Relaxed structures: P42/nmc ZrO2(001) on F-43m ZnSe(100)

5 cells of ZrO2(001) on 4 of ZnSe(100), with [2-10] along [01-1]; the film is strained by −0.7% and −0.7% in the plane and +0.5% along its normal. The learned potential PET-MAD placed the film on the substrate, for up to three pairs of terminations. DFT then relaxed up to 6 Å on each side of the interface, with the rest of the substrate held and the rest of the film rigid, and the same atoms of each slab alone.

The strained slab of P42/nmc ZrO2(001) alone (70 O and 35 Zr atoms), relaxed in r2SCAN+rVV10:
105
Lattice="0 7.9828 0 -7.9828 0 0 0 0 30.72" pbc="T T F"
O -2.83 1.44 6.519
O -7.619 3.036 6.519
O -4.426 4.633 6.519
O -1.234 6.229 6.519
O -6.024 7.826 6.519
Zr -6.822 1.441 7.47
Zr -3.629 3.037 7.469
Zr -0.437 4.634 7.469
Zr -5.226 6.23 7.47
Zr -2.033 7.827 7.47
O -0.434 0.636 8.418
O -5.223 2.233 8.419
O -2.03 3.83 8.419
O -6.821 5.427 8.419
O -3.627 7.023 8.419
O -2.827 1.431 9.138
O -7.617 3.028 9.138
O -4.425 4.626 9.137
O -1.232 6.222 9.138
O -6.021 7.819 9.138
Zr -4.423 0.633 10.123
Zr -1.23 2.23 10.122
Zr -6.02 3.827 10.123
Zr -2.827 5.423 10.123
Zr -7.617 7.02 10.122
O -0.436 0.632 11.136
O -5.226 2.228 11.135
O -2.033 3.825 11.136
O -6.822 5.422 11.136
O -3.63 7.018 11.136
O -2.833 1.429 11.726
O -7.621 3.027 11.726
O -4.429 4.623 11.726
O -1.236 6.219 11.726
O -6.025 7.816 11.726
Zr -6.825 1.429 12.748
Zr -3.632 3.026 12.748
Zr -0.439 4.622 12.748
Zr -5.228 6.219 12.748
Zr -2.035 7.815 12.748
O -0.438 0.63 13.795
O -5.228 2.226 13.795
O -2.034 3.823 13.795
O -6.824 5.42 13.795
O -3.631 7.016 13.795
O -2.834 1.429 14.314
O -7.623 3.025 14.314
O -4.43 4.622 14.314
O -1.237 6.218 14.314
O -6.027 7.815 14.314
Zr -4.431 0.63 15.361
Zr -1.238 2.226 15.361
Zr -6.027 3.823 15.361
Zr -2.834 5.419 15.361
Zr -7.624 7.016 15.361
O -0.438 0.631 16.409
O -5.227 2.227 16.409
O -2.034 3.824 16.409
O -6.824 5.42 16.409
O -3.631 7.017 16.409
O -2.835 1.427 16.927
O -7.625 3.024 16.927
O -4.432 4.62 16.927
O -1.239 6.217 16.927
O -6.028 7.813 16.927
Zr -6.825 1.429 17.973
Zr -3.632 3.026 17.973
Zr -0.439 4.622 17.973
Zr -5.228 6.219 17.973
Zr -2.035 7.815 17.973
O -0.437 0.628 18.99
O -5.226 2.225 18.99
O -2.033 3.821 18.99
O -6.823 5.418 18.99
O -3.63 7.014 18.99
O -2.831 1.428 19.587
O -7.621 3.024 19.587
O -4.427 4.621 19.587
O -1.234 6.217 19.587
O -6.024 7.814 19.587
Zr -4.431 0.631 20.601
Zr -1.238 2.228 20.601
Zr -6.027 3.825 20.601
Zr -2.834 5.421 20.601
Zr -7.624 7.018 20.601
O -0.419 0.641 21.582
O -5.209 2.238 21.582
O -2.016 3.834 21.582
O -6.805 5.431 21.582
O -3.612 7.027 21.582
O -2.809 1.44 22.301
O -7.599 3.036 22.301
O -4.406 4.633 22.301
O -1.212 6.229 22.301
O -6.002 7.826 22.301
Zr -6.803 1.44 23.251
Zr -3.61 3.036 23.251
Zr -0.417 4.633 23.251
Zr -5.207 6.229 23.251
Zr -2.014 7.826 23.251
O -0.418 0.645 24.209
O -5.208 2.241 24.209
O -2.015 3.838 24.209
O -6.805 5.435 24.209
O -3.612 7.031 24.209

The interface (70 O, 28 Se, 28 Zn and 35 Zr atoms), relaxed in r2SCAN+rVV10:
161
Lattice="0 7.9828 0 -7.9828 0 0 0 0 51.84" pbc="T T F"
Se -0.01 1.993 6.664
Se -4.001 5.985 6.664
Zn -0.003 0.492 8.39
Zn -0.001 3.499 8.387
Zn -3.995 4.484 8.39
Zn -3.992 7.491 8.387
Se -5.989 0.002 9.708
Se -2.001 0.002 9.71
Se -5.992 3.994 9.71
Se -1.997 3.993 9.708
Zn -5.965 1.998 11.137
Zn -2.016 1.999 11.139
Zn -6.007 5.99 11.139
Zn -1.974 5.989 11.137
Se -3.991 1.996 12.544
Se 0 1.996 12.544
Se -3.991 5.987 12.544
Se 0 5.987 12.544
Zn -3.991 0 13.955
Zn 0 0 13.955
Zn -3.991 3.991 13.955
Zn 0 3.991 13.955
Se -5.987 0 15.366
Se -1.996 0 15.366
Se -5.987 3.991 15.366
Se -1.996 3.991 15.366
Zn -5.987 1.996 16.778
Zn -1.996 1.996 16.778
Zn -5.987 5.987 16.778
Zn -1.996 5.987 16.778
Se -3.991 1.996 18.189
Se 0 1.996 18.189
Se -3.991 5.987 18.189
Se 0 5.987 18.189
Zn -3.991 0 19.6
Zn 0 0 19.6
Zn -3.991 3.991 19.6
Zn 0 3.991 19.6
Se -5.992 0.13 20.997
Se -2.005 0.078 21.012
Se -5.977 3.914 21.013
Se -1.99 3.859 20.998
Zn -5.928 6.024 22.2
Zn -2.044 5.95 22.195
Zn -5.871 2.019 22.606
Zn -2.111 1.969 22.608
Se -7.979 5.979 23.521
Se -3.983 5.994 23.557
Se -7.981 1.986 24.027
Se -3.993 2.005 24.232
Zn -0.547 4.132 24.996
Zn -7.43 7.821 25
Zn -4.343 4.305 25.49
Zn -3.658 7.705 25.468
Se -2.228 5.18 26.223
Se -5.743 6.769 26.22
O -4.862 4.073 27.448
O -3.114 7.896 27.429
O -6.41 1.415 27.508
O -1.563 2.553 27.516
O -7.98 5.991 27.711
Zr -4.909 0.45 28.44
Zr -3.061 3.535 28.443
Zr -6.33 5.209 28.515
Zr -1.659 6.765 28.496
Zr -7.976 1.985 28.586
O -3.983 1.99 29.417
O -0.766 0.347 29.483
O -7.192 3.615 29.481
O -2.394 5.155 29.482
O -5.553 6.81 29.481
O -6.361 1.189 30.126
O -1.6 2.783 30.128
O -4.801 4.417 30.092
O -3.155 7.543 30.086
O -7.942 5.965 30.212
Zr -2.393 1.159 31.106
Zr -5.555 2.81 31.103
Zr -0.773 4.378 31.148
Zr -3.974 5.977 31.127
Zr -7.173 7.574 31.149
O -3.976 1.983 32.123
O -0.792 0.394 32.153
O -7.159 3.571 32.154
O -2.38 5.188 32.157
O -5.567 6.764 32.16
O -6.372 1.175 32.722
O -1.579 2.791 32.723
O -4.772 4.369 32.704
O -7.967 5.975 32.747
O -3.177 7.583 32.703
Zr -4.772 0.39 33.747
Zr -7.965 1.987 33.747
Zr -3.175 3.583 33.747
Zr -6.369 5.18 33.747
Zr -1.579 6.777 33.747
O -0.78 0.39 34.794
O -3.973 1.986 34.794
O -7.166 3.583 34.794
O -2.376 5.179 34.794
O -5.569 6.776 34.794
O -6.368 1.189 35.313
O -1.579 2.785 35.313
O -4.772 4.382 35.313
O -7.965 5.979 35.313
O -3.175 7.575 35.313
Zr -2.376 1.189 36.361
Zr -5.569 2.786 36.361
Zr -0.779 4.383 36.361
Zr -3.973 5.979 36.361
Zr -7.166 7.576 36.361
O -0.78 0.39 37.408
O -3.974 1.986 37.408
O -7.167 3.583 37.408
O -2.377 5.179 37.408
O -5.57 6.776 37.408
O -6.367 1.19 37.926
O -1.577 2.787 37.926
O -4.77 4.384 37.926
O -7.963 5.98 37.926
O -3.174 7.577 37.926
Zr -4.772 0.39 38.972
Zr -7.965 1.987 38.972
Zr -3.175 3.583 38.972
Zr -6.369 5.18 38.972
Zr -1.579 6.777 38.972
O -0.778 0.389 39.989
O -3.971 1.985 39.989
O -7.164 3.582 39.989
O -2.374 5.178 39.989
O -5.568 6.775 39.989
O -6.367 1.186 40.586
O -1.577 2.783 40.586
O -4.77 4.379 40.586
O -7.964 5.976 40.586
O -3.174 7.572 40.586
Zr -2.378 1.19 41.6
Zr -5.571 2.786 41.6
Zr -0.781 4.383 41.6
Zr -3.974 5.979 41.6
Zr -7.167 7.576 41.6
O -0.791 0.371 42.581
O -3.984 1.968 42.581
O -7.177 3.564 42.581
O -2.388 5.161 42.581
O -5.581 6.757 42.581
O -6.379 1.164 43.3
O -1.589 2.761 43.3
O -4.783 4.357 43.3
O -7.976 5.954 43.3
O -3.186 7.55 43.3
Zr -4.782 0.369 44.25
Zr -7.976 1.966 44.25
Zr -3.186 3.562 44.25
Zr -6.379 5.159 44.25
Zr -1.589 6.755 44.25
O -0.795 0.37 45.209
O -3.988 1.967 45.209
O -7.181 3.563 45.209
O -2.391 5.16 45.209
O -5.584 6.756 45.209
